Relaxed structures from a DFT study of these cases:
- tricarbonyl(cycloheptatriene)molybdenum adsorbed on a full inhibitor layer of ethanol (bound by EtOH → C2H5O* + ½ H2; 5.9 per nm²) on bare Mo(110)
- the reaction Mo(cht)(CO)3 → Mo(cht)(CO)3* (between the inhibitors; Mo(cht)(CO)3 = tricarbonyl(cycloheptatriene)molybdenum) at a full inhibitor layer of ethanol (bound by EtOH → C2H5O* + ½ H2; 5.9 per nm²) on bare Mo(110)
- the reaction [C2H5O]* + Mo(cht)(CO)3 → [C2H5O]Mo(cht)(CO)2* + CO (Mo(cht)(CO)3 = tricarbonyl(cycloheptatriene)molybdenum) at a full inhibitor layer of ethanol (bound by EtOH → C2H5O* + ½ H2; 5.9 per nm²) on bare Mo(110)
- tricarbonyl(cycloheptatriene)molybdenum adsorbed on a full inhibitor layer of ethanol (bound by EtOH → C2H5O* + ½ H2; 5.9 per nm²), less one molecule per cell, on bare Mo(110)
- the reaction Mo(cht)(CO)3 → Mo(cht)(CO)3* (between the inhibitors; Mo(cht)(CO)3 = tricarbonyl(cycloheptatriene)molybdenum) at a full inhibitor layer of ethanol (bound by EtOH → C2H5O* + ½ H2; 5.9 per nm²), less one molecule per cell, on bare Mo(110)
- the reaction [C2H5O]* + Mo(cht)(CO)3 → [C2H5O]Mo(cht)(CO)2* + CO (Mo(cht)(CO)3 = tricarbonyl(cycloheptatriene)molybdenum) at a full inhibitor layer of ethanol (bound by EtOH → C2H5O* + ½ H2; 5.9 per nm²), less one molecule per cell, on bare Mo(110)

They can include metastable forms and reference structures, such as a clean host or a free molecule. Learned potentials proposed many of the starting structures, and made any amorphous part.

A slab (C26H48Mo89O11), relaxed in r2SCAN+rVV10 with the first 44 atoms held:
174
Lattice="12.9631 0 0 -6.1003 11.8623 0 0 0 30" pbc="T T F"
Mo 6.482 0 6
Mo 9.15 0.539 6
Mo 11.819 1.078 6
Mo 1.525 1.618 6
Mo 4.194 2.157 6
Mo 6.863 2.696 6
Mo 9.532 3.235 6
Mo -0.762 3.774 6
Mo 1.906 4.314 6
Mo 4.575 4.853 6
Mo 7.244 5.392 6
Mo -3.05 5.931 6
Mo -0.381 6.47 6
Mo 2.288 7.01 6
Mo 4.957 7.549 6
Mo 7.625 8.088 6
Mo -2.669 8.627 6
Mo 0 9.166 6
Mo 2.669 9.706 6
Mo 5.338 10.245 6
Mo -4.957 10.784 6
Mo -2.288 11.323 6
Mo 0 0 8.223
Mo 2.669 0.539 8.223
Mo 5.338 1.078 8.223
Mo 8.007 1.618 8.223
Mo 10.676 2.157 8.223
Mo 0.381 2.696 8.223
Mo 3.05 3.235 8.223
Mo 5.719 3.774 8.223
Mo 8.388 4.314 8.223
Mo -1.906 4.853 8.223
Mo 0.763 5.392 8.223
Mo 3.431 5.931 8.223
Mo 6.1 6.47 8.223
Mo 8.769 7.01 8.223
Mo -1.525 7.549 8.223
Mo 1.144 8.088 8.223
Mo 3.813 8.627 8.223
Mo 6.482 9.166 8.223
Mo -3.813 9.706 8.223
Mo -1.144 10.245 8.223
Mo 1.525 10.784 8.223
Mo 4.194 11.323 8.223
Mo 1.539 1.594 10.443
Mo 4.189 2.166 10.45
Mo 9.54 3.256 10.413
Mo 1.902 4.301 10.43
Mo -3.043 5.928 10.425
Mo -2.687 8.623 10.436
Mo 2.684 9.718 10.415
Mo -4.958 10.77 10.434
Mo 6.487 0.003 10.458
Mo 9.159 0.55 10.466
Mo 11.825 1.071 10.477
Mo 6.86 2.704 10.468
Mo -0.745 3.772 10.463
Mo 4.59 4.878 10.483
Mo 7.257 5.406 10.474
Mo -0.382 6.467 10.487
Mo 2.283 7.007 10.476
Mo 4.95 7.563 10.459
Mo 7.61 8.086 10.471
Mo 0.009 9.169 10.477
Mo 5.32 10.259 10.455
Mo -2.27 11.335 10.481
Mo 8.054 1.694 12.54
Mo -0.006 0.082 12.648
Mo 2.543 0.495 12.596
Mo 0.368 2.808 12.581
Mo 3.118 3.254 12.622
Mo 5.743 3.7 12.61
Mo 8.414 4.413 12.648
Mo -2.009 4.749 12.59
Mo 3.373 5.821 12.599
Mo 8.872 7.089 12.613
Mo 1.194 8.153 12.554
Mo 3.896 8.613 12.648
Mo 6.543 9.148 12.586
Mo -3.75 9.793 12.632
Mo -1.208 10.188 12.594
Mo 1.528 10.838 12.624
Mo 4.109 11.194 12.636
Mo 10.606 2.111 12.659
Mo 0.805 5.442 12.743
Mo -1.519 7.544 12.658
Mo 5.377 1.172 12.752
Mo 6.075 6.476 12.757
O 11.297 0.555 14.035
O 8.127 8.61 14.047
O 3.583 1.578 14.078
O -0.415 4.265 14.065
O 6.799 4.856 14.075
O 4.338 6.951 14.117
O 0.112 7.086 14.071
O -0.097 11.311 14.057
H 2.887 6.354 15.439
C 11.238 0.687 15.468
H 2.187 1.351 15.548
C 3.276 1.44 15.471
C -0.7 4.207 15.469
C 6.855 4.814 15.516
C 3.936 6.672 15.475
C 0.288 7.406 15.467
H 1.084 8.158 15.53
C 8.212 8.524 15.484
H -1.37 8.764 15.506
C 0.088 11.163 15.472
H 7.993 0.462 15.579
H 8.104 3.066 15.58
H -1.511 3.483 15.601
H 0.599 10.209 15.636
H 10.448 1.415 15.694
H 8.988 4.596 15.704
H 8.914 7.718 15.717
H -3.327 10.113 15.685
H 3.702 0.496 15.822
H 12.199 1.101 15.794
H 6.515 1.397 15.823
H 3.448 3.55 15.824
H -1.088 5.183 15.771
H 4.524 5.832 15.841
H 3.885 10.846 15.77
H 5.939 4.34 15.869
H 6.865 5.849 15.876
H 7.222 8.233 15.854
H 5.611 10.49 15.86
H -5.005 10.632 15.879
H -0.898 11.102 15.944
C 6.999 0.442 16.037
H 0.854 2.818 15.973
C 8.075 4.073 16.003
H 0.647 6.508 15.976
H 3.489 8.709 15.962
H 1.343 4.504 16.089
H -1.771 7.139 16.056
C -0.997 7.907 16.073
C -4.3 9.826 16.096
C 4.848 11.226 16.119
C 3.791 2.612 16.269
H 4.88 2.625 16.292
C 0.516 3.814 16.266
C 4.095 7.886 16.349
H 5.133 8.217 16.384
H 7.107 0.332 17.119
H 8.05 4.006 17.094
H -0.836 8.209 17.112
H -4.215 9.711 17.18
H 4.822 11.33 17.206
H 3.429 2.561 17.299
H 0.283 3.807 17.334
H 3.778 7.656 17.37
O 9.42 6.405 17.843
O 5.294 5.106 18.244
C 8.589 6.577 18.636
O 6.273 9.463 18.575
C 6.005 5.763 18.886
C 6.616 8.468 19.061
Mo 7.206 6.841 19.994
H -3.003 7.2 21.251
H -4.213 9.215 21.444
H 9.173 5.002 21.597
C 8.936 7.126 21.602
H 5 5.653 21.738
C 8.443 5.792 21.727
C 8.228 8.309 21.727
H 6.934 4.305 21.82
H 4.874 8.007 21.83
C 7.102 5.374 21.86
C 5.93 6.19 21.899
C 5.856 7.569 21.966
H 6.61 9.502 22.402
C 6.942 8.469 22.498
H 7.106 8.289 23.57

A slab (C16H40Mo88O8), relaxed in r2SCAN+rVV10 with the first 44 atoms held:
152
Lattice="12.9631 0 0 -6.1003 11.8623 0 0 0 25" pbc="T T F"
Mo 6.482 0 6
Mo 9.15 0.539 6
Mo 11.819 1.078 6
Mo 1.525 1.618 6
Mo 4.194 2.157 6
Mo 6.863 2.696 6
Mo 9.532 3.235 6
Mo -0.762 3.774 6
Mo 1.906 4.314 6
Mo 4.575 4.853 6
Mo 7.244 5.392 6
Mo -3.05 5.931 6
Mo -0.381 6.47 6
Mo 2.288 7.01 6
Mo 4.957 7.549 6
Mo 7.625 8.088 6
Mo -2.669 8.627 6
Mo 0 9.166 6
Mo 2.669 9.706 6
Mo 5.338 10.245 6
Mo -4.957 10.784 6
Mo -2.288 11.323 6
Mo 0 0 8.223
Mo 2.669 0.539 8.223
Mo 5.338 1.078 8.223
Mo 8.007 1.618 8.223
Mo 10.676 2.157 8.223
Mo 0.381 2.696 8.223
Mo 3.05 3.235 8.223
Mo 5.719 3.774 8.223
Mo 8.388 4.314 8.223
Mo -1.906 4.853 8.223
Mo 0.763 5.392 8.223
Mo 3.431 5.931 8.223
Mo 6.1 6.47 8.223
Mo 8.769 7.01 8.223
Mo -1.525 7.549 8.223
Mo 1.144 8.088 8.223
Mo 3.813 8.627 8.223
Mo 6.482 9.166 8.223
Mo -3.813 9.706 8.223
Mo -1.144 10.245 8.223
Mo 1.525 10.784 8.223
Mo 4.194 11.323 8.223
Mo 1.539 1.594 10.442
Mo 4.19 2.166 10.45
Mo 9.539 3.255 10.414
Mo 1.903 4.302 10.431
Mo -3.043 5.928 10.427
Mo -2.687 8.624 10.436
Mo 2.684 9.717 10.417
Mo -4.958 10.77 10.434
Mo 6.487 0.003 10.458
Mo 9.16 0.55 10.466
Mo 11.825 1.071 10.476
Mo 6.86 2.704 10.468
Mo -0.746 3.772 10.462
Mo 4.591 4.878 10.482
Mo 7.257 5.407 10.474
Mo -0.382 6.466 10.486
Mo 2.283 7.007 10.475
Mo 4.95 7.562 10.458
Mo 7.61 8.087 10.467
Mo 0.009 9.169 10.477
Mo 5.32 10.259 10.455
Mo -2.269 11.335 10.481
Mo 8.056 1.694 12.542
Mo -0.007 0.085 12.645
Mo 2.543 0.493 12.595
Mo 0.366 2.806 12.58
Mo 3.118 3.256 12.621
Mo 5.742 3.699 12.612
Mo 8.414 4.412 12.65
Mo -2.006 4.743 12.591
Mo 3.372 5.821 12.6
Mo 8.872 7.092 12.611
Mo 1.192 8.152 12.556
Mo 3.896 8.614 12.649
Mo 6.545 9.143 12.582
Mo -3.748 9.795 12.635
Mo -1.207 10.189 12.597
Mo 1.53 10.839 12.624
Mo 4.109 11.192 12.639
Mo 10.608 2.107 12.66
Mo 0.806 5.443 12.744
Mo -1.519 7.544 12.656
Mo 5.38 1.174 12.75
Mo 6.076 6.477 12.754
O 11.297 0.549 14.047
O 3.584 1.574 14.08
O -0.41 4.265 14.069
O 6.791 4.86 14.089
O 4.336 6.949 14.129
O 0.105 7.089 14.081
O 8.13 8.617 14.06
O -0.094 11.314 14.062
H 2.862 6.344 15.419
C 11.267 0.678 15.475
C 3.279 1.426 15.467
C -0.685 4.205 15.47
C 6.858 4.867 15.523
C 3.905 6.68 15.473
C 0.28 7.413 15.471
H 1.066 8.175 15.535
C 8.17 8.565 15.492
H -1.394 8.754 15.504
C 0.104 11.177 15.473
H 8.027 0.45 15.563
H 2.189 1.341 15.55
H -1.496 3.482 15.609
H 0.607 10.219 15.642
H 10.474 1.396 15.723
H 8.224 3.208 15.677
H 9.005 4.792 15.652
H -3.348 10.129 15.747
H 3.703 0.479 15.814
H 12.229 1.102 15.784
H 6.567 1.411 15.793
H 3.454 3.531 15.831
H -1.068 5.182 15.778
H 6.794 5.912 15.849
H 8.86 7.76 15.771
H 7.166 8.288 15.835
H 5.652 10.479 15.826
H -5.017 10.69 15.777
H 3.926 10.835 15.83
H 5.983 4.335 15.904
H 4.495 5.849 15.865
H 3.435 8.721 15.896
C 7.034 0.451 16.023
H 0.878 2.821 15.951
C 8.137 4.239 16.026
H 0.647 6.521 15.986
H -0.877 11.13 15.958
H 1.359 4.508 16.081
H -1.775 7.13 16.067
C -1.009 7.909 16.082
C -4.355 9.88 16.091
C 4.905 11.212 16.135
C 3.801 2.592 16.271
H 4.891 2.6 16.276
C 0.537 3.811 16.259
C 4.018 7.909 16.337
H 5.054 8.243 16.418
H 7.14 0.353 17.107
H 8.147 4.25 17.121
H -0.843 8.225 17.116
H -4.357 9.814 17.183
H 4.928 11.315 17.223
H 3.448 2.531 17.304
H 0.312 3.791 17.329
H 3.639 7.702 17.341

A slab (C26H48Mo89O11), relaxed in r2SCAN+rVV10 with the first 44 atoms held:
174
Lattice="12.9631 0 0 -6.1003 11.8623 0 0 0 30" pbc="T T F"
Mo 6.482 0 6
Mo 9.15 0.539 6
Mo 11.819 1.078 6
Mo 1.525 1.618 6
Mo 4.194 2.157 6
Mo 6.863 2.696 6
Mo 9.532 3.235 6
Mo -0.762 3.774 6
Mo 1.906 4.314 6
Mo 4.575 4.853 6
Mo 7.244 5.392 6
Mo -3.05 5.931 6
Mo -0.381 6.47 6
Mo 2.288 7.01 6
Mo 4.957 7.549 6
Mo 7.625 8.088 6
Mo -2.669 8.627 6
Mo 0 9.166 6
Mo 2.669 9.706 6
Mo 5.338 10.245 6
Mo -4.957 10.784 6
Mo -2.288 11.323 6
Mo 0 0 8.223
Mo 2.669 0.539 8.223
Mo 5.338 1.078 8.223
Mo 8.007 1.618 8.223
Mo 10.676 2.157 8.223
Mo 0.381 2.696 8.223
Mo 3.05 3.235 8.223
Mo 5.719 3.774 8.223
Mo 8.388 4.314 8.223
Mo -1.906 4.853 8.223
Mo 0.763 5.392 8.223
Mo 3.431 5.931 8.223
Mo 6.1 6.47 8.223
Mo 8.769 7.01 8.223
Mo -1.525 7.549 8.223
Mo 1.144 8.088 8.223
Mo 3.813 8.627 8.223
Mo 6.482 9.166 8.223
Mo -3.813 9.706 8.223
Mo -1.144 10.245 8.223
Mo 1.525 10.784 8.223
Mo 4.194 11.323 8.223
Mo 9.164 0.537 10.442
Mo 11.803 1.031 10.433
Mo 6.86 2.736 10.441
Mo 4.558 4.859 10.448
Mo 4.943 7.556 10.446
Mo -2.659 8.628 10.435
Mo 5.35 10.217 10.433
Mo -2.282 11.348 10.414
Mo 6.497 0.006 10.461
Mo 1.533 1.63 10.452
Mo 4.205 2.172 10.457
Mo 9.525 3.201 10.497
Mo -0.764 3.76 10.465
Mo 1.901 4.313 10.45
Mo 7.248 5.379 10.475
Mo 9.882 5.907 10.458
Mo -0.366 6.488 10.457
Mo 2.266 7.004 10.468
Mo 7.63 8.05 10.494
Mo 0.018 9.192 10.468
Mo 2.654 9.718 10.486
Mo -4.969 10.747 10.456
Mo -1.586 7.514 12.522
Mo 0.051 0.087 12.592
Mo 2.613 0.478 12.574
Mo 5.267 1.097 12.585
Mo 7.846 1.631 12.649
Mo 0.279 2.621 12.555
Mo -1.857 4.892 12.596
Mo 3.464 5.876 12.571
Mo 3.87 8.494 12.573
Mo -3.697 9.799 12.564
Mo -1.116 10.203 12.595
Mo 4.252 11.198 12.642
Mo 10.618 2.104 12.744
Mo 3.051 3.289 12.71
Mo 5.664 3.755 12.663
Mo 0.783 5.433 12.718
Mo 6.065 6.435 12.658
Mo 8.774 7.096 12.666
Mo 6.494 9.198 12.731
Mo 1.613 10.792 12.661
Mo 8.424 4.345 12.837
Mo 1.14 8.022 12.764
O 1.288 3.72 14.035
C 9.21 0.792 14.113
O 3.662 1.542 14.082
O 7.64 5.99 14.054
O 4.425 6.985 14.116
O 8.245 8.818 14.138
O 0.432 9.772 14.085
O 5.87 10.834 14.083
C 7.212 3.127 14.279
C 10.264 3.736 14.266
O 2.98 11.306 14.306
O 0.758 6.796 14.462
O 6.037 3.599 14.672
O -1.852 4.649 14.662
H -1.313 6.695 14.709
H -2.484 9.827 15.143
Mo 8.93 2.478 15.155
C -0.415 7.085 15.23
H -0.518 8.162 15.31
H -2.61 11.816 15.344
C 3.54 1.04 15.428
C 1.032 3.436 15.426
H -4.922 10.397 15.401
H 0.497 11.3 15.424
H 0.601 0.383 15.482
H 1.043 2.353 15.526
C 7.515 6.185 15.473
H 2.957 6.637 15.486
C 4.045 6.75 15.484
H -3.524 7.065 15.497
C -4.545 9.379 15.462
C 0.397 10.215 15.46
C 5.71 11.022 15.514
H 0.015 3.775 15.636
H 6.914 7.086 15.598
H 12.054 1.279 15.703
H 4.648 11.145 15.718
H 5.639 1.21 15.791
H 2.594 1.389 15.846
H 4.501 5.804 15.794
H 6.96 5.33 15.864
H 4.108 8.837 15.938
H -0.595 9.989 15.86
C 12.586 0.364 15.971
H 3.07 3.831 15.967
H 9.436 5.409 16.011
C -3.116 9.45 15.954
H 6.048 10.108 16
C 8.881 6.334 16.073
H 1.53 8.507 16.112
H 2.44 10.024 16.057
H 7.795 8.813 16.16
C 4.699 1.451 16.291
C 2.064 4.072 16.319
H 1.952 5.153 16.335
H -2.707 8.503 16.292
C 1.479 9.58 16.296
C 4.436 7.897 16.381
H 4.699 2.522 16.48
H 5.512 7.951 16.55
H 7.64 0.274 16.646
H -0.385 5.406 16.6
C -0.391 6.492 16.623
H -3.073 10.156 16.789
H 10.566 4.202 16.893
C 8.367 1.011 16.955
H 12.73 0.341 17.052
C 7.804 2.308 17.15
H 6.735 2.46 17.112
C 10.046 3.27 17.1
H 8.826 6.657 17.117
H 4.66 0.917 17.245
H -1.291 6.803 17.16
H 0.476 6.848 17.185
C 8.635 3.425 17.259
H 1.952 3.697 17.34
H 8.166 4.398 17.32
H 3.948 7.791 17.353
H 1.271 9.745 17.357
C 9.446 0.422 17.739
H -1.016 2.478 17.707
H 3.238 11.216 17.919
C 10.898 2.435 18.037
C 10.522 1.018 18.264
H 11.208 0.421 18.859
H 10.9 2.963 19.005

A slab (C26H48Mo89O11), relaxed in r2SCAN+rVV10 with the first 44 atoms held:
174
Lattice="12.9631 0 0 -6.1003 11.8623 0 0 0 30" pbc="T T F"
Mo 6.482 0 6
Mo 9.15 0.539 6
Mo 11.819 1.078 6
Mo 1.525 1.618 6
Mo 4.194 2.157 6
Mo 6.863 2.696 6
Mo 9.532 3.235 6
Mo -0.762 3.774 6
Mo 1.906 4.314 6
Mo 4.575 4.853 6
Mo 7.244 5.392 6
Mo -3.05 5.931 6
Mo -0.381 6.47 6
Mo 2.288 7.01 6
Mo 4.957 7.549 6
Mo 7.625 8.088 6
Mo -2.669 8.627 6
Mo 0 9.166 6
Mo 2.669 9.706 6
Mo 5.338 10.245 6
Mo -4.957 10.784 6
Mo -2.288 11.323 6
Mo 0 0 8.223
Mo 2.669 0.539 8.223
Mo 5.338 1.078 8.223
Mo 8.007 1.618 8.223
Mo 10.676 2.157 8.223
Mo 0.381 2.696 8.223
Mo 3.05 3.235 8.223
Mo 5.719 3.774 8.223
Mo 8.388 4.314 8.223
Mo -1.906 4.853 8.223
Mo 0.763 5.392 8.223
Mo 3.431 5.931 8.223
Mo 6.1 6.47 8.223
Mo 8.769 7.01 8.223
Mo -1.525 7.549 8.223
Mo 1.144 8.088 8.223
Mo 3.813 8.627 8.223
Mo 6.482 9.166 8.223
Mo -3.813 9.706 8.223
Mo -1.144 10.245 8.223
Mo 1.525 10.784 8.223
Mo 4.194 11.323 8.223
Mo 9.171 0.538 10.443
Mo 11.808 1.032 10.436
Mo 6.856 2.733 10.427
Mo 4.554 4.863 10.438
Mo 4.944 7.556 10.447
Mo -2.657 8.624 10.437
Mo 5.352 10.216 10.438
Mo -2.28 11.347 10.414
Mo 6.498 0.003 10.464
Mo 1.53 1.629 10.453
Mo 4.201 2.168 10.452
Mo 9.526 3.202 10.495
Mo -0.766 3.763 10.472
Mo 1.897 4.313 10.453
Mo 7.247 5.381 10.469
Mo 9.883 5.903 10.458
Mo -0.366 6.487 10.459
Mo 2.264 7.006 10.472
Mo 7.632 8.045 10.49
Mo 0.021 9.195 10.47
Mo 2.66 9.719 10.492
Mo -4.968 10.744 10.454
Mo -1.58 7.517 12.52
Mo 0.06 0.086 12.601
Mo 2.611 0.476 12.57
Mo 5.258 1.095 12.591
Mo 7.826 1.643 12.629
Mo 0.272 2.623 12.563
Mo 5.649 3.758 12.624
Mo -1.859 4.906 12.614
Mo 3.467 5.875 12.56
Mo 3.874 8.491 12.585
Mo -3.691 9.794 12.555
Mo -1.103 10.202 12.605
Mo 4.259 11.207 12.647
Mo 10.614 2.121 12.747
Mo 3.027 3.287 12.708
Mo 0.779 5.435 12.729
Mo 6.07 6.428 12.668
Mo 8.772 7.092 12.677
Mo 6.493 9.182 12.717
Mo 1.629 10.799 12.667
Mo 8.408 4.369 12.832
Mo 1.145 8.032 12.767
C 9.218 0.834 14.086
O 3.655 1.515 14.092
O 1.281 3.711 14.051
O 7.633 5.98 14.069
O 4.431 6.956 14.129
O 8.274 8.779 14.121
O 0.461 9.811 14.116
O 5.916 10.78 14.081
C 7.149 3.114 14.218
C 10.192 3.798 14.294
O 3.011 11.354 14.326
O 0.807 6.8 14.462
O 5.954 3.536 14.623
O -1.866 4.649 14.689
H -1.254 6.721 14.76
Mo 8.879 2.504 15.125
H -2.389 9.738 15.122
C -0.341 7.098 15.261
H -0.428 8.177 15.345
H -2.653 11.737 15.289
C 3.484 0.959 15.412
C 0.993 3.374 15.425
H 2.943 6.444 15.427
H -4.799 10.325 15.433
H 0.62 11.368 15.429
H 0.949 2.284 15.471
C 7.518 6.129 15.501
C 4.03 6.567 15.459
H -3.406 6.715 15.476
C -4.455 9.293 15.452
C 0.478 10.286 15.483
C 5.719 10.767 15.51
H -0.008 3.754 15.639
H 6.975 7.063 15.648
H 12.089 1 15.662
H 4.494 5.597 15.666
H 4.642 10.776 15.679
H 2.517 1.285 15.801
H 5.564 1.153 15.86
H 6.91 5.298 15.864
C -3.013 9.285 15.9
H 6.109 9.823 15.89
H -0.512 10.099 15.908
H 0.592 0.086 16.017
H 3.039 3.673 15.991
C 12.472 0.1 16.145
C 8.883 6.159 16.127
H -2.629 8.293 16.107
H 1.586 8.56 16.145
H 2.526 10.055 16.059
H 9.285 5.158 16.235
H 4.02 8.578 16.2
H 7.891 8.727 16.155
C 4.603 1.352 16.335
C 1.557 9.636 16.314
C 2.041 3.919 16.359
H 1.964 4.999 16.45
C 4.388 7.599 16.5
H 4.567 2.411 16.575
H 11.344 2.473 16.61
H -0.298 5.413 16.615
C -0.278 6.498 16.648
H 5.462 7.665 16.674
H 10.007 0.43 16.844
H -2.931 9.884 16.812
H 7.569 0.596 16.908
H 6.488 2.768 16.854
C 9.561 1.404 17.006
C 8.163 1.494 17.048
C 10.326 2.617 16.96
C 7.533 2.774 17.117
H 8.848 6.628 17.112
H 12.244 0.147 17.212
H -1.151 6.826 17.221
H 0.617 6.832 17.179
H 4.543 0.778 17.264
H 1.918 3.479 17.353
H 3.912 7.334 17.448
H 1.364 9.816 17.375
H -2.017 4.511 17.743
C 10.335 3.654 18.063
C 7.845 3.816 18.086
H 6.975 4.365 18.445
C 9.039 4.177 18.566
H 10.897 3.223 18.907
H 9.092 4.972 19.304

A slab (C16H40Mo88O8), relaxed in r2SCAN+rVV10 with the first 44 atoms held:
152
Lattice="12.9631 0 0 -6.1003 11.8623 0 0 0 25" pbc="T T F"
Mo 6.482 0 6
Mo 9.15 0.539 6
Mo 11.819 1.078 6
Mo 1.525 1.618 6
Mo 4.194 2.157 6
Mo 6.863 2.696 6
Mo 9.532 3.235 6
Mo -0.762 3.774 6
Mo 1.906 4.314 6
Mo 4.575 4.853 6
Mo 7.244 5.392 6
Mo -3.05 5.931 6
Mo -0.381 6.47 6
Mo 2.288 7.01 6
Mo 4.957 7.549 6
Mo 7.625 8.088 6
Mo -2.669 8.627 6
Mo 0 9.166 6
Mo 2.669 9.706 6
Mo 5.338 10.245 6
Mo -4.957 10.784 6
Mo -2.288 11.323 6
Mo 0 0 8.223
Mo 2.669 0.539 8.223
Mo 5.338 1.078 8.223
Mo 8.007 1.618 8.223
Mo 10.676 2.157 8.223
Mo 0.381 2.696 8.223
Mo 3.05 3.235 8.223
Mo 5.719 3.774 8.223
Mo 8.388 4.314 8.223
Mo -1.906 4.853 8.223
Mo 0.763 5.392 8.223
Mo 3.431 5.931 8.223
Mo 6.1 6.47 8.223
Mo 8.769 7.01 8.223
Mo -1.525 7.549 8.223
Mo 1.144 8.088 8.223
Mo 3.813 8.627 8.223
Mo 6.482 9.166 8.223
Mo -3.813 9.706 8.223
Mo -1.144 10.245 8.223
Mo 1.525 10.784 8.223
Mo 4.194 11.323 8.223
Mo 9.145 0.533 10.443
Mo 11.813 1.077 10.444
Mo 1.511 1.582 10.442
Mo 4.189 2.172 10.442
Mo 9.536 3.219 10.422
Mo 1.89 4.31 10.426
Mo 9.904 5.92 10.448
Mo -2.691 8.616 10.436
Mo 2.691 9.714 10.411
Mo 5.341 10.266 10.448
Mo 6.842 2.689 10.46
Mo -0.759 3.779 10.472
Mo 4.569 4.865 10.474
Mo 7.261 5.391 10.458
Mo -0.389 6.463 10.488
Mo 2.286 7.006 10.494
Mo 4.95 7.552 10.479
Mo 7.615 8.067 10.503
Mo 0.009 9.162 10.475
Mo -4.97 10.771 10.452
Mo -2.267 11.335 10.461
Mo 0.391 11.845 10.454
Mo 2.592 0.501 12.532
Mo 8.039 1.697 12.554
Mo 10.595 2.11 12.573
Mo 0.382 2.739 12.586
Mo 3.041 3.216 12.612
Mo 5.712 3.737 12.61
Mo 8.332 4.337 12.639
Mo -1.96 4.734 12.595
Mo 3.377 5.868 12.622
Mo -1.561 7.496 12.628
Mo 1.193 8.164 12.575
Mo 3.864 8.643 12.645
Mo 6.53 9.219 12.578
Mo -3.729 9.743 12.591
Mo -1.212 10.224 12.588
Mo 1.527 10.812 12.636
Mo 4.169 11.284 12.558
Mo 5.334 1.076 12.718
Mo 0.807 5.412 12.742
Mo 6.065 6.313 12.717
Mo 8.852 7.043 12.732
Mo 12.934 0.044 12.865
O 0.053 7.061 14.034
O 4.587 2.698 14.119
O -0.367 4.183 14.083
O 4.465 7.061 14.073
O 8.081 8.712 14.052
O -0.093 11.298 14.067
O 7.775 5.848 14.15
O 0.224 0.238 14.793
H 1.735 1.499 15.344
C -0.255 7.278 15.42
H -3.957 11.652 15.4
H -0.639 2.682 15.453
C 4.511 3.043 15.51
C -0.404 3.753 15.46
H 9.192 3.947 15.524
C 4.439 7.027 15.507
H -1.064 8.015 15.455
C 7.975 9.003 15.453
H 7.579 10.016 15.537
C -0.139 11.114 15.488
C 1.328 0.509 15.608
H 1.73 3.621 15.564
H 4.3 4.118 15.551
C 7.817 5.609 15.562
H 6.653 2.931 15.666
H 9.953 5.534 15.69
H 1.338 8.67 15.686
H 3.459 8.928 15.697
H -2.925 9.529 15.718
H -0.419 10.073 15.679
H 1.973 10.774 15.702
H 6.949 4.989 15.802
H -0.643 6.342 15.829
H 3.582 6.412 15.807
H 5.344 6.516 15.849
H 5.206 9.026 15.804
H 7.605 0.596 15.872
H 3.649 2.514 15.934
H 7.227 8.326 15.874
H -0.945 11.745 15.877
H -1.231 4.271 15.955
C 9.093 4.931 15.994
H 7.704 6.563 16.082
H -3.285 7.833 16.066
C 4.344 8.42 16.083
C 1.201 11.436 16.105
C 0.907 4.018 16.161
H 1.737 7.034 16.204
C 0.944 7.779 16.178
C -3.664 8.854 16.16
C 5.772 2.708 16.275
H 1.084 5.084 16.294
H 5.81 1.658 16.552
C 0.944 0.464 17.077
H 0.908 3.541 17.144
H 9.101 4.815 17.082
H 5.818 3.297 17.194
H 0.667 8.035 17.205
H 4.279 8.374 17.174
H -3.779 9.093 17.221
H 1.163 11.313 17.19
H 0.162 1.195 17.29
H -5.54 11.341 17.349
H 1.81 0.684 17.707
